Relaxed surfaces of Ca6HfO8 (Fm-3m)

Miller indices refer to the conventional cell with roughly a = 9.6 Å. A slab's termination, or an adsorbate's site, needn't be the most stable one. Unless it was free, the lattice is the bulk crystal's, which may come from another functional.

A (311) slab (48 Ca, 8 Hf and 64 O atoms), relaxed in r2SCAN:
120
Lattice="6.7379 0 0 0 22.3472 0 0 0 26.5123" pbc="T T F"
Ca 1.63 14.139 7.608
Ca 4.917 3.133 7.652
Ca 3.333 8.233 7.734
O 3.597 4.861 7.783
O 0.193 15.594 7.913
O 6.609 4.258 8.376
O 1.912 9.725 8.395
O 4.776 9.754 8.36
O 3.248 15.331 8.352
O 1.505 21.163 8.398
O 5.133 21.214 8.416
Ca 5.169 16.532 8.81
Ca 3.3 0.041 8.892
Ca 1.768 5.31 8.949
Ca 1.68 16.892 8.909
Ca 6.703 11.063 8.956
Hf 6.724 22.253 8.991
Ca 5.135 5.733 9.125
Hf 3.373 11.069 9.15
O 1.885 12.47 9.211
O 5.246 1.546 9.258
O 1.423 1.332 9.647
O 4.854 12.325 9.634
O 3.374 7.231 9.71
O 6.724 18.213 9.757
O 3.375 18.179 9.872
O 0.028 7.073 9.996
Ca 5.057 19.739 10.126
Ca 1.643 19.785 10.232
Ca 0.055 3.004 10.285
Ca 3.473 14.232 10.286
Ca 1.652 8.596 10.515
Ca 5.075 8.644 10.567
O 6.677 21.478 10.819
O 3.313 10.293 10.941
O 0.008 10.189 11.099
O 3.351 21.374 11.055
O 1.517 4.773 11.203
O 5.243 4.81 11.237
O 1.905 15.908 11.181
O 4.871 15.886 11.16
Ca 5.007 0.527 11.741
Hf 3.384 17.252 11.722
Ca 1.669 0.5 11.764
Ca 0.002 17.256 11.763
Hf 0.025 6.088 11.883
Ca 3.366 6.107 11.902
Ca 1.645 11.715 11.945
Ca 5.081 11.72 11.922
O 1.916 18.606 12.42
O 4.852 18.584 12.445
O 6.709 2.032 12.515
O 1.498 7.429 12.542
O 5.271 7.448 12.503
O 3.359 13.197 12.501
O 3.379 1.928 12.767
O 0.01 13.09 12.818
Ca 3.4 20.293 13.094
Ca 1.694 14.735 13.234
Ca 1.69 3.543 13.258
Ca 5.059 3.568 13.254
Ca 5.063 14.723 13.279
Ca 0.031 9.164 13.418
O 0.01 5.182 13.745
O 3.379 16.368 13.694
O 3.34 5.078 13.997
O 6.728 16.261 14.012
O 1.902 22.01 14.009
O 4.867 22.029 13.97
O 1.483 10.874 14.067
O 5.285 10.852 14.093
Hf 3.394 1.022 14.629
Ca 6.735 1.003 14.61
Ca 1.712 17.738 14.59
Ca 5.014 17.743 14.567
Ca 5.038 6.611 14.748
Ca 3.371 12.202 14.749
Ca 1.638 6.583 14.771
Hf 0.015 12.206 14.79
O 1.874 2.3 15.275
O 4.886 2.338 15.309
O 5.274 13.549 15.331
O 1.502 13.572 15.352
O 3.377 19.269 15.413
O 6.72 8.083 15.458
O 6.682 19.165 15.571
O 3.308 7.98 15.693
Ca 1.706 20.814 15.945
Ca 5.021 20.862 15.997
Ca 3.424 4.107 16.227
Ca 0.104 15.226 16.226
Ca 5.012 9.673 16.28
Ca 1.688 9.719 16.387
O 3.397 0.037 16.517
O 0.006 11.279 16.64
O 3.355 11.245 16.755
O 0.005 22.227 16.802
O 4.792 5.778 16.865
O 1.485 17.133 16.879
O 1.877 5.564 17.254
O 5.254 16.988 17.301
Ca 1.766 1.377 17.387
Hf 0.004 18.389 17.362
Hf 3.355 7.205 17.521
Ca 5.137 1.8 17.563
Ca 6.669 7.07 17.621
Ca 5.049 12.565 17.603
Ca 3.334 18.395 17.556
Ca 1.8 12.925 17.702
O 3.24 2.853 18.137
O 1.764 8.244 18.096
O 4.874 8.294 18.115
O 5.281 19.733 18.117
O 6.617 14.127 18.16
O 1.407 19.703 18.152
O 3.562 13.863 18.6
O 0.228 2.25 18.73
Ca 6.702 21.224 18.779
Ca 1.548 3.978 18.86
Ca 4.999 15.319 18.905
